Relaxed point defects in Sr2PdO3 (Pmm2)

Each is one defect in a periodic cell, named by the atoms that it adds and removes. Nearby atoms may have rearranged, and its site needn't be the most stable one. Unless it was free, the lattice is the bulk crystal's, which may come from another functional.

Sr in place of one O atom (O47Pd16Sr33, charge +3, atomic moments summing to 0.9 μB), loosely relaxed in r2SCAN+rVV10:
96
Lattice="-7.8978 0 7.0368 -7.8978 0 -7.0368 0 -12.9833 0" pbc="T T T"
O -7.896 -8.888 -6.99
O -7.896 -12.971 -6.919
Pd -7.897 -10.908 -6.898
Pd -7.893 -2.323 -4.614
Pd -7.894 -10.81 -3.572
Pd -11.793 -1.997 -3.562
O -9.819 -11.19 -3.545
O -5.969 -11.188 -3.546
O -11.765 -8.907 -3.537
O -4.023 -8.906 -3.541
O -7.896 -8.817 -3.497
Sr -7.891 -6.406 -3.523
O -11.779 -4.045 -3.539
O -4.009 -4.046 -3.542
O -9.805 -1.811 -3.5
O -5.984 -1.812 -3.502
O -7.895 -3.974 -3.233
Sr -7.894 -1.606 -2.112
O -13.805 -6.477 -1.76
O -9.884 -6.503 -1.752
Sr -9.981 -4.01 -1.763
Sr -5.808 -4.011 -1.767
Sr -9.871 -9.035 -1.742
Sr -5.918 -9.034 -1.746
O -5.912 -6.502 -1.738
Sr -10.283 -12.801 -1.644
Sr -5.504 -12.802 -1.647
O -7.897 -12.981 -0.16
O -13.834 -10.988 -0.155
O -1.961 -10.988 -0.151
O -13.797 -1.975 -0.185
O -9.825 -1.975 -0.194
O -5.97 -1.975 -0.197
O -1.997 -1.977 -0.177
O -9.891 -10.929 -0.075
O -5.903 -10.929 -0.081
O -11.875 -8.89 0.035
O -7.896 -8.909 0.022
O -3.919 -8.891 0.037
Sr -11.838 -6.505 -0.022
Sr -7.906 -6.475 0.015
Sr -3.943 -6.506 -0.023
O -11.817 -4.066 -0.004
O -3.976 -4.067 -0.004
O -11.871 -12.964 0.131
O -3.918 -12.965 0.129
Pd -11.879 -10.888 0.14
Pd -7.897 -10.938 0.072
Pd -3.916 -10.888 0.143
Pd -11.809 -2.043 0.06
Pd -3.986 -2.043 0.062
O -7.895 -4.048 0.19
Pd -7.898 -2.035 0.463
Sr -13.83 -8.991 1.734
Sr -1.963 -8.992 1.734
O -13.819 -6.471 1.748
Sr -13.667 -4.01 1.67
Sr -2.126 -4.007 1.671
Sr -13.74 -0.009 1.663
Sr -2.051 -0.01 1.664
Sr -9.868 -12.93 1.807
Sr -5.923 -12.93 1.806
Sr -9.857 -9.029 1.753
Sr -5.934 -9.028 1.754
O -9.889 -6.492 1.776
O -5.905 -6.491 1.761
O -1.972 -6.47 1.757
Sr -9.891 -3.959 1.775
Sr -5.9 -3.959 1.776
Pd -11.892 -10.91 3.437
Pd -7.896 -10.896 3.446
Pd -3.897 -10.911 3.44
O -9.885 -2.006 3.392
O -5.904 -2.011 3.385
O -7.893 -12.959 3.507
O -9.894 -10.907 3.539
O -5.896 -10.906 3.528
O -7.897 -8.888 3.502
Sr -11.819 -6.502 3.52
Sr -7.889 -6.475 3.517
Sr -3.985 -6.502 3.513
O -7.896 -4.057 3.536
Pd -11.894 -1.998 3.471
Pd -7.894 -2.046 3.501
O -11.709 -12.949 3.561
O -4.083 -12.949 3.565
Sr -9.795 -12.95 5.244
Sr -5.997 -12.948 5.242
Sr -9.883 -3.888 5.213
Sr -5.91 -3.89 5.21
Sr -9.866 -9.064 5.262
Sr -5.928 -9.063 5.258
O -9.882 -6.475 5.266
Sr -7.899 -6.459 7.002
O -7.895 -4.04 6.981
Pd -7.896 -2.033 6.962

Pd in place of one O atom (O47Pd17Sr32, charge +2), loosely relaxed in r2SCAN+rVV10:
96
Lattice="-7.8978 0 7.0368 -7.8978 0 -7.0368 0 -12.9833 0" pbc="T T T"
O -7.897 0.001 -6.921
O -7.897 -8.784 -3.735
O -7.897 -4.195 -3.737
Pd -7.896 -10.752 -3.538
Sr -7.895 -6.488 -3.521
Pd -7.896 -2.228 -3.539
O -9.852 -11.119 -3.394
O -5.939 -11.117 -3.396
O -9.852 -1.862 -3.394
O -5.939 -1.866 -3.394
Pd -7.9 0.001 -2.667
Sr -9.902 -9.051 -1.773
Sr -5.889 -9.05 -1.774
O -9.867 -6.493 -1.799
O -5.926 -6.493 -1.797
Sr -9.9 -3.935 -1.773
Sr -5.89 -3.936 -1.774
Sr -10.347 -12.982 -1.611
Sr -5.448 -12.982 -1.614
O -7.892 -12.982 -0.521
Pd -7.896 -10.956 -0.191
Pd -7.896 -2.023 -0.191
O -11.809 -8.91 -0.077
O -7.896 -8.936 -0.077
O -3.983 -8.91 -0.078
O -11.809 -4.072 -0.078
O -3.982 -4.072 -0.078
O -7.896 -4.043 -0.077
Pd -11.858 -10.921 -0.038
Pd -3.934 -10.921 -0.04
Sr -11.833 -6.49 -0.036
Sr -7.898 -6.487 -0.015
Sr -3.959 -6.491 -0.037
Pd -11.858 -2.061 -0.039
Pd -3.934 -2.061 -0.039
O -11.985 0.001 0.123
O -3.811 0 0.124
O -9.87 -11.058 0.157
O -5.922 -11.056 0.156
O -13.826 -10.942 0.174
O -1.966 -10.943 0.175
O -13.826 -2.039 0.176
O -1.966 -2.04 0.175
O -9.87 -1.922 0.156
O -5.922 -1.927 0.157
Sr -9.857 -9.071 1.749
Sr -5.933 -9.07 1.75
Sr -13.803 -9.013 1.722
Sr -1.99 -9.013 1.723
O -13.783 -6.492 1.683
O -9.863 -6.492 1.712
O -5.931 -6.492 1.709
O -2.007 -6.491 1.68
Sr -13.802 -3.97 1.723
Sr -1.99 -3.969 1.723
Sr -9.856 -3.913 1.747
Sr -5.934 -3.914 1.749
Sr -13.786 0.001 1.756
Sr -9.881 0.001 1.829
Sr -5.913 0.001 1.828
Sr -2.006 0.001 1.754
Pd -11.857 -10.93 3.445
Pd -7.896 -10.922 3.415
Pd -3.934 -10.931 3.445
O -7.897 -8.908 3.444
O -7.896 -4.074 3.444
Pd -11.857 -2.052 3.444
Pd -7.896 -2.059 3.415
Pd -3.934 -2.051 3.445
O -11.877 -8.914 3.455
O -3.914 -8.915 3.456
Sr -11.827 -6.49 3.475
Sr -7.895 -6.491 3.491
Sr -3.965 -6.491 3.471
O -11.877 -4.067 3.455
O -3.914 -4.067 3.456
O -11.707 0.001 3.542
O -7.897 0.001 3.475
O -4.088 0.001 3.544
O -9.873 -10.957 3.671
O -5.918 -10.956 3.669
O -9.873 -2.024 3.669
O -5.918 -2.025 3.669
O -9.877 -6.49 5.222
O -5.913 -6.491 5.22
Sr -9.865 -9.05 5.273
Sr -5.927 -9.049 5.274
Sr -9.865 -3.93 5.273
Sr -5.926 -3.932 5.274
Sr -9.78 0 5.307
Sr -6.013 0.001 5.308
O -7.897 -8.906 6.944
O -7.896 -4.076 6.944
Pd -7.896 -10.924 6.964
Sr -7.892 -6.491 6.998
Pd -7.896 -2.058 6.965

Pd in place of one O atom (O47Pd17Sr32, charge +1, atomic moments summing to 0.9 μB), relaxed in r2SCAN+rVV10:
96
Lattice="-7.8978 0 7.0368 -7.8978 0 -7.0368 0 -12.9833 0" pbc="T T T"
O -7.896 0.001 -6.978
Sr -9.875 0.001 -5.241
Sr -5.917 0.001 -5.241
O -7.896 -8.837 -3.673
O -7.897 -4.146 -3.673
Pd -7.896 -10.903 -3.6
Pd -7.896 -2.08 -3.601
Sr -7.894 -6.491 -3.536
O -9.891 -11.082 -3.38
O -5.901 -11.083 -3.383
O -9.891 -1.899 -3.383
O -5.901 -1.9 -3.381
Pd -7.896 0 -2.361
Sr -9.881 -9.078 -1.794
Sr -5.911 -9.079 -1.796
O -9.87 -6.49 -1.808
O -5.922 -6.491 -1.804
Sr -9.881 -3.901 -1.795
Sr -5.91 -3.902 -1.795
Sr -10.418 0.001 -1.69
Sr -5.373 0.001 -1.69
O -7.893 0.001 -0.247
Pd -7.896 -10.944 -0.148
O -11.821 -8.906 -0.08
O -7.896 -8.932 -0.086
O -3.972 -8.905 -0.081
O -11.82 -4.076 -0.08
O -3.972 -4.076 -0.081
O -7.896 -4.05 -0.087
Pd -7.896 -2.037 -0.148
Pd -11.867 -10.916 -0.047
Pd -3.925 -10.915 -0.049
Sr -11.823 -6.491 -0.042
Sr -7.898 -6.492 -0.041
Sr -3.964 -6.491 -0.042
Pd -11.867 -2.066 -0.047
Pd -3.925 -2.066 -0.048
O -9.878 -11.043 0.144
O -5.914 -11.041 0.141
O -9.878 -1.938 0.142
O -5.914 -1.941 0.143
O -12.006 0.001 0.126
O -3.789 0.001 0.13
O -13.832 -10.938 0.19
O -1.96 -10.94 0.192
O -13.832 -2.043 0.191
O -1.96 -2.041 0.19
Sr -9.865 -9.057 1.742
Sr -5.927 -9.058 1.742
O -13.786 -6.491 1.685
O -9.861 -6.491 1.706
O -5.931 -6.491 1.703
O -2.007 -6.491 1.688
Sr -9.864 -3.924 1.741
Sr -5.927 -3.924 1.743
Sr -13.824 -9.022 1.754
Sr -1.968 -9.022 1.753
Sr -13.824 -3.959 1.754
Sr -1.968 -3.96 1.752
Sr -9.862 0.001 1.777
Sr -5.931 0.001 1.775
Pd -11.825 -10.923 3.388
Pd -7.896 -10.92 3.389
Pd -3.967 -10.924 3.387
O -11.858 -8.905 3.443
O -7.897 -8.901 3.43
O -3.934 -8.905 3.443
O -11.858 -4.077 3.443
O -7.896 -4.081 3.43
O -3.933 -4.076 3.443
Pd -11.825 -2.059 3.387
Pd -7.896 -2.062 3.389
Pd -3.967 -2.058 3.387
Sr -11.84 -6.491 3.484
Sr -7.894 -6.491 3.49
Sr -3.953 -6.49 3.483
O -11.674 0.001 3.485
O -7.896 0.001 3.479
O -4.119 0.001 3.485
O -9.859 -10.944 3.685
O -5.933 -10.941 3.682
O -9.859 -2.039 3.683
O -5.933 -2.039 3.684
O -9.872 -6.491 5.224
O -5.92 -6.491 5.228
Sr -6.023 -12.982 5.295
Sr -9.87 -9.047 5.278
Sr -5.922 -9.047 5.277
Sr -9.869 -3.935 5.277
Sr -5.922 -3.935 5.277
Sr -9.769 0 5.296
Pd -7.896 -10.918 6.958
O -7.897 -8.9 6.951
Sr -7.897 -6.49 7.015
O -7.896 -4.081 6.951
Pd -7.896 -2.063 6.958
